Relaxed structures from a DFT study of interstitial F next to interstitial H in InGaZnO4 (P2/m); Ga and Zn ordered in rows

They can include metastable forms, forms that only their symmetry keeps from distorting, and reference structures, such as a clean host or a free molecule. Many lattices were held, and may come from another functional. Learned potentials proposed many of the starting structures, and made any amorphous part.

A supercell with the defect (1 F, 24 Ga, 1 H, 24 In, 96 O and 24 Zn atoms), relaxed in r2SCAN:
170
Lattice="-6.6269 -7.6318 8.5523 -6.6422 7.5823 -8.6074 -3.3892 -9.5682 -8.6349" pbc="T T T"
O -9.965 -1.944 -14.904
Ga -8.342 -2.9 -14.732
O -13.354 -5.798 -12.85
O -6.696 -5.778 -12.776
O -8.346 -2.913 -12.78
O -9.999 -0.056 -12.782
O -9.998 -5.774 -12.709
O -11.668 -2.93 -12.709
O -8.318 2.799 -12.667
In -11.686 -4.864 -11.72
In -8.352 -4.85 -11.687
In -10.021 -1.984 -11.749
In -6.696 -1.97 -11.61
In -8.353 0.894 -11.611
O -11.708 -6.799 -10.73
O -8.376 -6.773 -10.557
O -10.01 -3.959 -10.587
O -6.728 -3.895 -10.628
O -8.398 -1.077 -10.578
H -9.762 -2.022 -9.234
Zn -11.707 -6.858 -8.762
Ga -13.373 -9.606 -8.667
Zn -5.029 -6.725 -8.668
Ga -10.059 -4.203 -8.657
Zn -6.695 -3.878 -8.656
Ga -6.712 -9.619 -8.602
Ga -8.347 -6.821 -8.619
Zn -8.035 -0.726 -8.643
Ga -6.523 1.985 -8.623
Ga -8.313 4.709 -8.583
O -10.271 -2.386 -8.496
F -9.943 -0.174 -8.547
O -13.414 -7.745 -8.444
O -6.723 -7.737 -8.408
O -8.373 -4.947 -8.406
O -6.642 3.829 -8.363
O -9.985 -7.685 -8.304
O -11.701 -4.962 -8.308
O -4.982 -4.792 -8.28
O -6.57 -1.934 -8.308
O -8.092 1.181 -8.242
O -13.372 -9.612 -6.481
O -6.74 -9.621 -6.466
O -15.018 -6.768 -6.486
O -8.38 -6.796 -6.457
O -10.052 -3.958 -6.478
O -11.652 -1.04 -6.523
O -8.252 -0.95 -6.454
O -9.969 -9.579 -6.36
O -13.256 -3.85 -6.395
O -3.397 -3.868 -6.436
O -6.63 -3.824 -6.373
O -5.029 -1.006 -6.446
O -9.922 1.894 -6.379
O -8.341 4.691 -6.444
O -11.623 -6.752 -6.31
O -4.971 -6.685 -6.34
O -6.615 1.888 -6.305
O -4.909 4.798 -6.282
Ga -8.35 -10.534 -6.156
Ga -9.998 -7.698 -6.165
Ga -11.662 -4.863 -6.171
Ga -6.642 -1.933 -6.157
Ga -8.256 0.977 -6.19
Zn -11.686 -10.525 -6.068
Zn -5.029 -10.527 -6.09
Zn -13.339 -7.697 -6.065
Zn -6.668 -7.69 -6.064
Ga -3.35 -7.643 -6.131
Zn -8.333 -4.848 -6.1
Ga -5.006 -4.798 -6.142
Zn -9.951 -1.989 -6.135
Zn -6.615 3.815 -6.052
Zn -3.325 -1.932 -6.043
Zn -4.958 0.925 -6.028
O -13.291 -1.962 -4.262
O -8.345 -10.529 -4.211
O -9.996 -7.69 -4.219
O -11.659 -4.823 -4.239
O -5.015 -4.796 -4.202
O -9.943 -1.94 -4.158
O -6.663 -1.933 -4.226
O -11.613 0.916 -4.154
O -8.32 0.892 -4.241
O -10.001 -13.352 -4.104
O -11.655 -10.521 -4.087
O -13.332 -7.689 -4.072
O -6.645 -7.656 -4.088
O -8.311 -4.791 -4.132
O -3.314 -1.93 -4.066
O -4.933 0.909 -4.05
In -11.669 -12.445 -3.081
In -8.35 -12.433 -3.084
In -9.997 -9.582 -3.085
In -6.683 -9.569 -3.06
In -11.646 -6.727 -3.128
In -8.34 -6.711 -3.117
In -13.294 -3.859 -3.135
In -9.982 -3.852 -3.132
In -6.676 -3.834 -3.107
In -11.625 -0.996 -3.149
In -8.32 -0.988 -3.098
In -4.989 -0.99 -3.051
In -9.971 1.851 -3.127
In -6.641 1.855 -3.13
In -5.026 -6.691 -3.044
In -3.346 -3.837 -3.049
In -1.672 -0.975 -3.048
In -3.318 1.873 -3.012
O -11.683 -14.374 -2.092
O -6.696 -11.497 -2.069
O -8.358 -8.616 -2.073
O -10.01 -5.759 -2.107
O -11.644 -2.902 -2.12
O -5.036 -2.904 -2.057
O -6.679 -0.048 -2.071
O -8.357 -14.353 -1.992
O -10.002 -11.478 -1.957
O -11.64 -8.61 -1.959
O -13.255 -5.743 -1.994
O -6.721 -5.716 -1.987
O -3.384 -5.738 -2.026
O -8.334 -2.883 -1.977
O -9.98 -0.047 -1.981
O -5.019 -8.604 -1.937
O -1.662 -2.877 -1.921
O -3.32 -0.049 -1.904
Zn -6.679 -11.464 -0.087
Zn -8.329 -8.585 -0.093
Zn -9.978 -5.713 -0.129
Zn -5.008 -2.878 -0.073
Zn -11.59 -2.839 -0.145
Zn -6.644 -0.045 -0.091
Ga -8.367 -14.342 -0.048
Ga -10.002 -11.491 -0.017
Ga -11.595 -8.616 -0.019
Ga -5.08 -8.493 0.016
Ga -6.804 -5.66 -0.049
Zn -3.384 -5.726 -0.029
Ga -8.35 -2.852 -0.024
O -8.391 -12.465 0.167
O -10.008 -9.606 0.183
O -11.637 -6.725 0.186
O -5.281 -6.588 0.242
O -6.748 -3.805 0.192
O -8.369 -0.983 0.174
O -1.691 -0.989 0.237
O -9.959 -15.279 0.277
O -6.649 -9.524 0.29
O -8.334 -6.655 0.302
O -9.935 -3.796 0.282
O -3.294 -3.769 0.309
O -11.581 -0.942 0.302
O -4.947 -0.946 0.318
O -8.36 -2.869 2.147
O -8.258 -8.553 2.238
O -6.763 -5.701 2.235
O -9.916 -5.686 2.26
O -4.938 -2.843 2.257
Ga -6.637 -9.537 2.401
Zn -5.035 -6.644 2.45
Ga -3.316 -3.808 2.445
Zn -8.321 -12.42 2.512
Ga -8.319 -6.67 2.465
Ga -9.941 -3.815 2.466
Zn -6.665 -3.786 2.549
O -8.325 -6.709 4.409
In -6.637 -5.731 5.479
O -6.645 -7.652 6.503
Zn -6.632 -7.626 8.476

A supercell with the defect (1 F, 12 Ga, 1 H, 12 In, 48 O and 12 Zn atoms), relaxed in r2SCAN:
86
Lattice="1.6403 4.7527 -8.5799 1.5974 -6.6892 -8.6074 -9.9304 5.6838 -0.0275" pbc="T T T"
F 1.633 -1.103 -17.02
O -0.359 0.054 -16.917
O -4.95 2.812 -16.887
O -6.619 3.803 -15.004
O -1.84 0.928 -14.896
Zn -0.107 -0.008 -14.711
Ga -5.015 2.82 -14.714
O -3.425 -0.05 -12.769
O -5.008 2.823 -12.785
O -6.683 5.643 -12.814
O 1.628 -2.909 -12.672
O -0.032 -0.059 -12.716
O -1.708 2.852 -12.645
In -0.052 -1.953 -11.679
In -5.024 0.91 -11.661
In -1.718 0.896 -11.73
In 1.607 0.892 -11.679
In -6.667 3.764 -11.696
In -3.348 3.78 -11.592
O -1.734 -1.015 -10.678
O -5.039 4.738 -10.654
O -6.689 7.525 -10.655
O -0.08 -3.84 -10.601
O -3.362 1.846 -10.636
O -0.046 1.78 -10.573
O -6.636 1.884 -10.556
O -5.037 -0.973 -10.505
O 1.61 -1.021 -10.522
O -1.67 4.738 -10.47
H 0.214 3.734 -9.215
Zn -1.723 -1.088 -8.715
Zn -3.278 1.9 -8.659
Zn -4.962 4.802 -8.68
Zn -6.719 7.584 -8.684
Zn -0.087 -3.845 -8.606
Ga -5.012 -0.947 -8.57
Zn -8.05 -0.736 -8.638
Ga -0.085 1.553 -8.642
Ga -6.506 1.979 -8.645
Ga -8.301 4.639 -8.602
Ga -3.485 7.655 -8.621
O -0.28 3.367 -8.467
Ga -1.737 4.837 -8.525
O -3.44 -1.947 -8.363
O 1.587 0.822 -8.383
O -4.994 0.935 -8.362
O -6.632 3.807 -8.359
O -0.008 -1.897 -8.256
O -3.319 3.827 -8.269
O -1.708 0.799 -8.248
O -8.066 1.174 -8.228
O -5.029 6.704 -8.231
O -5.068 -0.977 -6.453
O -1.671 4.7 -6.465
O -0.067 1.816 -6.406
O -8.341 4.68 -6.443
O 0.013 -3.8 -6.341
O -3.24 1.917 -6.329
O -4.904 4.791 -6.292
O -6.643 7.626 -6.295
O -1.639 -0.969 -6.233
Ga -8.248 0.975 -6.186
O -6.614 1.892 -6.246
Zn -3.372 -1.909 -6.05
Ga -0.016 -1.923 -6.113
Ga -1.663 0.913 -6.082
Ga -3.298 3.8 -6.123
Ga -5.01 6.669 -6.11
Zn -4.943 0.943 -6.02
Zn -6.615 3.821 -6.04
Zn 0.024 3.766 -6.042
Zn -8.315 6.6 -6.006
O -0.013 -1.923 -4.163
O -3.313 3.772 -4.18
O -1.669 0.941 -4.134
O -6.646 3.841 -4.059
O -4.92 0.925 -4.041
O -8.301 6.627 -4.02
In -6.652 1.877 -3.161
In -1.688 -0.987 -3.127
In -4.986 4.746 -3.075
In -3.326 1.894 -2.992
In -0.021 1.89 -2.992
In -8.303 4.717 -3.005
O -5.041 2.862 -1.964
O -0.077 -0.077 -1.94

A supercell with the defect (1 F, 12 Ga, 1 H, 12 In, 48 O and 12 Zn atoms), relaxed in HSE06:
86
Lattice="1.6403 4.7527 -8.5799 1.5974 -6.6892 -8.6074 -9.9304 5.6838 -0.0275" pbc="T T T"
F 1.626 -1.113 -16.999
O -0.366 0.053 -16.923
O -4.945 2.819 -16.895
O -6.608 3.805 -14.991
O -1.838 0.923 -14.88
Zn -0.102 -0.009 -14.703
Ga -5.008 2.822 -14.704
O -3.423 -0.051 -12.761
O -5.009 2.822 -12.778
O -6.687 5.643 -12.805
O 1.625 -2.902 -12.661
O -0.032 -0.06 -12.701
O -1.705 2.854 -12.63
In -0.053 -1.953 -11.673
In -5.022 0.909 -11.662
In -1.718 0.895 -11.728
In 1.607 0.893 -11.681
In -6.667 3.765 -11.697
In -3.347 3.781 -11.59
O -1.734 -1.017 -10.685
O -5.039 4.736 -10.664
O -6.69 7.528 -10.665
O -0.078 -3.846 -10.616
O -3.362 1.847 -10.646
O -0.043 1.781 -10.583
O -6.637 1.883 -10.569
O -5.035 -0.972 -10.513
O 1.612 -1.019 -10.527
O -1.67 4.741 -10.471
H 0.196 3.737 -9.218
Zn -1.721 -1.086 -8.715
Ga -0.086 1.556 -8.661
Zn -3.281 1.897 -8.663
Ga -6.516 1.974 -8.667
Zn -4.97 4.801 -8.684
Zn -6.713 7.585 -8.689
Zn -0.08 -3.851 -8.614
Ga -5.012 -0.951 -8.58
Zn -8.053 -0.738 -8.643
Ga -8.304 4.639 -8.609
Ga -3.481 7.652 -8.639
O -0.287 3.358 -8.476
Ga -1.749 4.84 -8.527
O -3.447 -1.955 -8.374
O 1.576 0.819 -8.392
O -5.008 0.93 -8.373
O -6.643 3.795 -8.37
O 0 -1.899 -8.265
O -1.695 0.805 -8.257
O -3.32 3.83 -8.274
O -8.059 1.168 -8.228
O -5.017 6.708 -8.239
O -1.684 4.698 -6.463
O -5.066 -0.982 -6.449
O -0.071 1.819 -6.386
O -8.344 4.681 -6.438
O 0.023 -3.791 -6.332
O -3.235 1.919 -6.324
O -4.901 4.796 -6.286
O -6.628 7.632 -6.291
O -1.63 -0.962 -6.234
Ga -8.246 0.975 -6.179
O -6.623 1.888 -6.229
Ga -0.011 -1.918 -6.106
Ga -1.658 0.917 -6.077
Ga -3.299 3.799 -6.115
Ga -5.001 6.671 -6.102
Zn -3.368 -1.912 -6.04
Zn -4.948 0.942 -6.013
Zn -6.618 3.816 -6.03
Zn 0.019 3.772 -6.033
Zn -8.312 6.606 -6.002
O -0.016 -1.921 -4.157
O -3.313 3.772 -4.174
O -1.674 0.936 -4.13
O -4.922 0.924 -4.028
O -6.645 3.839 -4.045
O -8.298 6.627 -4.011
In -6.654 1.876 -3.16
In -1.686 -0.985 -3.126
In -4.986 4.746 -3.076
In -3.326 1.892 -2.995
In -0.022 1.89 -3.008
In -8.303 4.718 -3.006
O -0.077 -0.072 -1.952
O -5.036 2.862 -1.974

A supercell with the defect (1 F, 12 Ga, 1 H, 12 In, 48 O and 12 Zn atoms), relaxed in PBEsol:
86
Lattice="1.6403 4.7527 -8.5799 1.5974 -6.6892 -8.6074 -9.9304 5.6838 -0.0275" pbc="T T T"
F 1.636 -1.102 -17.017
O -0.354 0.052 -16.915
O -4.948 2.809 -16.884
O -6.621 3.803 -15.007
O -1.839 0.928 -14.91
Zn -0.107 -0.011 -14.716
Ga -5.015 2.819 -14.712
O -3.425 -0.051 -12.768
O -5.01 2.82 -12.783
O -6.679 5.644 -12.815
O 1.628 -2.911 -12.674
O -0.036 -0.061 -12.724
O -1.712 2.848 -12.65
In -0.053 -1.954 -11.682
In -5.027 0.909 -11.657
In -1.719 0.893 -11.728
In 1.604 0.891 -11.685
In -6.668 3.762 -11.694
In -3.351 3.778 -11.595
O -1.733 -1.016 -10.676
O -5.039 4.735 -10.651
O -6.693 7.523 -10.652
O -0.082 -3.838 -10.6
O -3.362 1.845 -10.635
O -0.047 1.778 -10.581
O -6.638 1.883 -10.552
O -5.037 -0.976 -10.507
O 1.608 -1.019 -10.526
O -1.675 4.736 -10.474
H 0.247 3.753 -9.224
Zn -1.719 -1.082 -8.715
Zn -3.279 1.898 -8.66
Zn -4.962 4.801 -8.68
Zn -6.718 7.583 -8.683
Zn -0.093 -3.839 -8.609
Ga -5.009 -0.948 -8.573
Zn -8.034 -0.726 -8.634
Ga -0.086 1.559 -8.647
Ga -6.506 1.981 -8.634
Ga -8.302 4.643 -8.605
Ga -3.483 7.654 -8.613
O -0.27 3.371 -8.477
Ga -1.738 4.83 -8.53
O -3.433 -1.944 -8.361
O 1.586 0.825 -8.382
O -4.991 0.934 -8.361
O -6.632 3.812 -8.358
O -0.009 -1.895 -8.254
O -3.322 3.823 -8.266
O -1.707 0.803 -8.248
O -8.073 1.178 -8.232
O -5.031 6.7 -8.234
O -5.065 -0.977 -6.452
O -1.67 4.697 -6.467
O -0.066 1.821 -6.406
O -8.338 4.685 -6.442
O 0.01 -3.798 -6.341
O -6.611 1.895 -6.266
O -3.243 1.914 -6.33
O -4.908 4.79 -6.294
O -6.646 7.624 -6.3
O -1.641 -0.967 -6.234
Ga -8.249 0.978 -6.186
Zn -3.371 -1.91 -6.051
Ga -0.015 -1.919 -6.112
Ga -1.661 0.915 -6.077
Ga -3.298 3.798 -6.121
Ga -5.01 6.668 -6.108
Zn -4.945 0.942 -6.018
Zn -6.617 3.821 -6.035
Zn 0.024 3.767 -6.042
Zn -8.318 6.603 -6.001
O -0.013 -1.922 -4.161
O -3.316 3.771 -4.178
O -1.67 0.94 -4.129
O -6.648 3.836 -4.059
O -4.926 0.926 -4.043
O -8.304 6.624 -4.017
In -1.691 -0.99 -3.126
In -6.653 1.876 -3.15
In -4.987 4.743 -3.073
In -3.328 1.892 -2.991
In -0.022 1.888 -2.985
In -8.306 4.714 -3.002
O -5.04 2.861 -1.96
O -0.082 -0.083 -1.929

A supercell with the defect (1 F, 12 Ga, 1 H, 12 In, 48 O and 12 Zn atoms), relaxed in RPBE:
86
Lattice="1.6403 4.7527 -8.5799 1.5974 -6.6892 -8.6074 -9.9304 5.6838 -0.0275" pbc="T T T"
O -0.359 0.053 -16.954
O -4.951 2.808 -16.894
F 1.633 -1.101 -16.819
O -6.602 3.804 -14.984
O -1.835 0.922 -14.915
Zn -0.103 -0.018 -14.728
Ga -5.007 2.816 -14.701
O -3.429 -0.054 -12.776
O -5.001 2.819 -12.775
O -6.679 5.643 -12.82
O 1.628 -2.917 -12.677
O -0.036 -0.068 -12.734
O -1.722 2.849 -12.66
In -0.054 -1.958 -11.69
In -5.029 0.908 -11.659
In -1.72 0.89 -11.742
In 1.603 0.888 -11.695
In -6.668 3.76 -11.697
In -3.351 3.776 -11.583
O -1.734 -1.017 -10.68
O -5.043 4.739 -10.651
O -6.696 7.517 -10.652
O -0.084 -3.84 -10.591
O -3.357 1.836 -10.635
O -0.052 1.775 -10.593
O -5.04 -0.977 -10.507
O 1.604 -1.023 -10.53
O -6.636 1.884 -10.549
O -1.657 4.734 -10.47
H 0.267 3.74 -9.265
Zn -1.718 -1.089 -8.721
Ga -0.084 1.554 -8.659
Zn -3.272 1.897 -8.663
Zn -4.953 4.809 -8.682
Zn -6.735 7.587 -8.684
Zn -0.103 -3.838 -8.607
Ga -5.013 -0.946 -8.574
Zn -8.044 -0.725 -8.628
Ga -6.497 1.988 -8.627
Ga -8.3 4.637 -8.612
Ga -3.496 7.656 -8.617
O -0.233 3.378 -8.507
Ga -1.73 4.824 -8.528
O -3.434 -1.942 -8.361
O 1.586 0.82 -8.385
O -4.985 0.934 -8.363
O -6.624 3.821 -8.358
O -0.009 -1.894 -8.255
O -1.705 0.799 -8.25
O -8.081 1.198 -8.256
O -3.315 3.821 -8.282
O -5.043 6.706 -8.233
O -5.065 -0.979 -6.45
O -0.065 1.834 -6.419
O -8.337 4.688 -6.44
O -1.68 4.685 -6.447
O 0.006 -3.791 -6.319
O -6.609 1.894 -6.276
O -3.243 1.913 -6.333
O -4.903 4.788 -6.297
O -6.652 7.624 -6.292
O -1.638 -0.962 -6.224
Ga -8.251 0.981 -6.193
Zn -3.366 -1.909 -6.064
Ga -0.012 -1.913 -6.108
Ga -1.656 0.923 -6.077
Ga -3.302 3.792 -6.112
Ga -5.013 6.668 -6.114
Zn -4.939 0.938 -6.018
Zn -6.616 3.826 -6.042
Zn 0.037 3.778 -6.049
Zn -8.324 6.605 -6
O -0.007 -1.914 -4.158
O -3.324 3.763 -4.172
O -1.668 0.952 -4.13
O -6.657 3.841 -4.067
O -4.921 0.92 -4.043
O -8.312 6.621 -4.014
In -6.656 1.877 -3.162
In -1.696 -0.99 -3.144
In -4.992 4.743 -3.076
In -3.333 1.892 -2.978
In -0.022 1.889 -2.972
In -8.312 4.715 -2.988
O -5.056 2.861 -1.964
O -0.106 -0.083 -1.914
